Relaxed surfaces of LaCaGe3 (Cmcm)

Miller indices refer to the conventional cell with roughly a = 4.4 Å, b = 27.0 Å, c = 4.1 Å. A slab's termination, or an adsorbate's site, needn't be the most stable one. Unless it was free, the lattice is the bulk crystal's, which may come from another functional.

A (010) slab (2 Ca, 6 Ge and 2 La atoms), relaxed in RPBE:
10
Lattice="4.1165 0 0 0 4.4709 0 0 0 26.9487" pbc="T T F"
Ca 1.029 0 7.922
Ge 3.087 2.235 8.395
Ge 1.029 2.235 10.039
La 3.087 0 11.43
Ge 1.029 2.235 12.72
Ge 3.087 2.235 14.228
La 1.029 0 15.518
Ge 3.087 2.235 16.909
Ge 1.029 2.235 18.553
Ca 3.087 0 19.026

A (010) slab with O added as an adsorbate (4 Ca, 12 Ge, 4 La and 1 O atoms), relaxed in RPBE with the first 14 atoms held:
21
Lattice="4.1165 4.4709 0 -4.1165 4.4709 0 0 0 26.9487" pbc="T T F"
Ca -3.087 4.471 6.672
Ca 1.029 4.471 6.672
Ge -1.029 2.235 7.145
Ge -1.029 6.706 7.145
Ge 1.029 2.235 8.789
Ge 1.029 6.706 8.789
La -1.029 4.471 10.18
La 3.087 4.471 10.18
Ge 1.029 2.235 11.47
Ge 1.029 6.706 11.47
Ge -1.029 2.235 12.978
Ge -1.029 6.706 12.978
La -3.087 4.471 14.268
La 1.029 4.471 14.268
Ge -0.825 2.182 15.717
Ge -1.233 6.653 15.717
Ge 1.029 6.881 16.933
Ge 1.029 1.967 17.849
Ca -0.838 4.424 17.892
Ca 2.896 4.424 17.892
O 1.029 3.62 18.732

A (010) slab with O added as an adsorbate (4 Ca, 12 Ge, 4 La and 1 O atoms), relaxed in RPBE with the first 14 atoms held:
21
Lattice="4.1165 4.4709 0 -4.1165 4.4709 0 0 0 26.9487" pbc="T T F"
Ca -3.087 4.471 6.672
Ca 1.029 4.471 6.672
Ge -1.029 2.235 7.145
Ge -1.029 6.706 7.145
Ge 1.029 2.235 8.789
Ge 1.029 6.706 8.789
La -1.029 4.471 10.18
La 3.087 4.471 10.18
Ge 1.029 2.235 11.47
Ge 1.029 6.706 11.47
Ge -1.029 2.235 12.978
Ge -1.029 6.706 12.978
La -3.087 4.471 14.268
La 1.029 4.471 14.268
Ge -1.124 2.235 15.484
Ge -0.769 6.706 15.825
Ge 1.009 2.235 16.82
Ca -1.471 4.129 17.924
Ca 2.645 4.813 17.924
Ge 0.119 6.706 18.544
O 1.969 6.706 18.787

A (010) slab (4 Ca, 12 Ge and 4 La atoms), relaxed in RPBE with the first 14 atoms held:
20
Lattice="4.1165 4.4709 0 -4.1165 4.4709 0 0 0 26.9487" pbc="T T F"
Ca -3.087 4.471 6.672
Ca 1.029 4.471 6.672
Ge -1.029 2.235 7.145
Ge -1.029 6.706 7.145
Ge 1.029 2.235 8.789
Ge 1.029 6.706 8.789
La -1.029 4.471 10.18
La 3.087 4.471 10.18
Ge 1.029 2.235 11.47
Ge 1.029 6.706 11.47
Ge -1.029 2.235 12.978
Ge -1.029 6.706 12.978
La -3.087 4.471 14.268
La 1.029 4.471 14.268
Ge -1.016 2.235 15.669
Ge -1.042 6.706 15.669
Ge 1.029 2.235 17.33
Ge 1.029 6.707 17.284
Ca -1.029 4.471 17.777
Ca 3.087 4.471 17.777
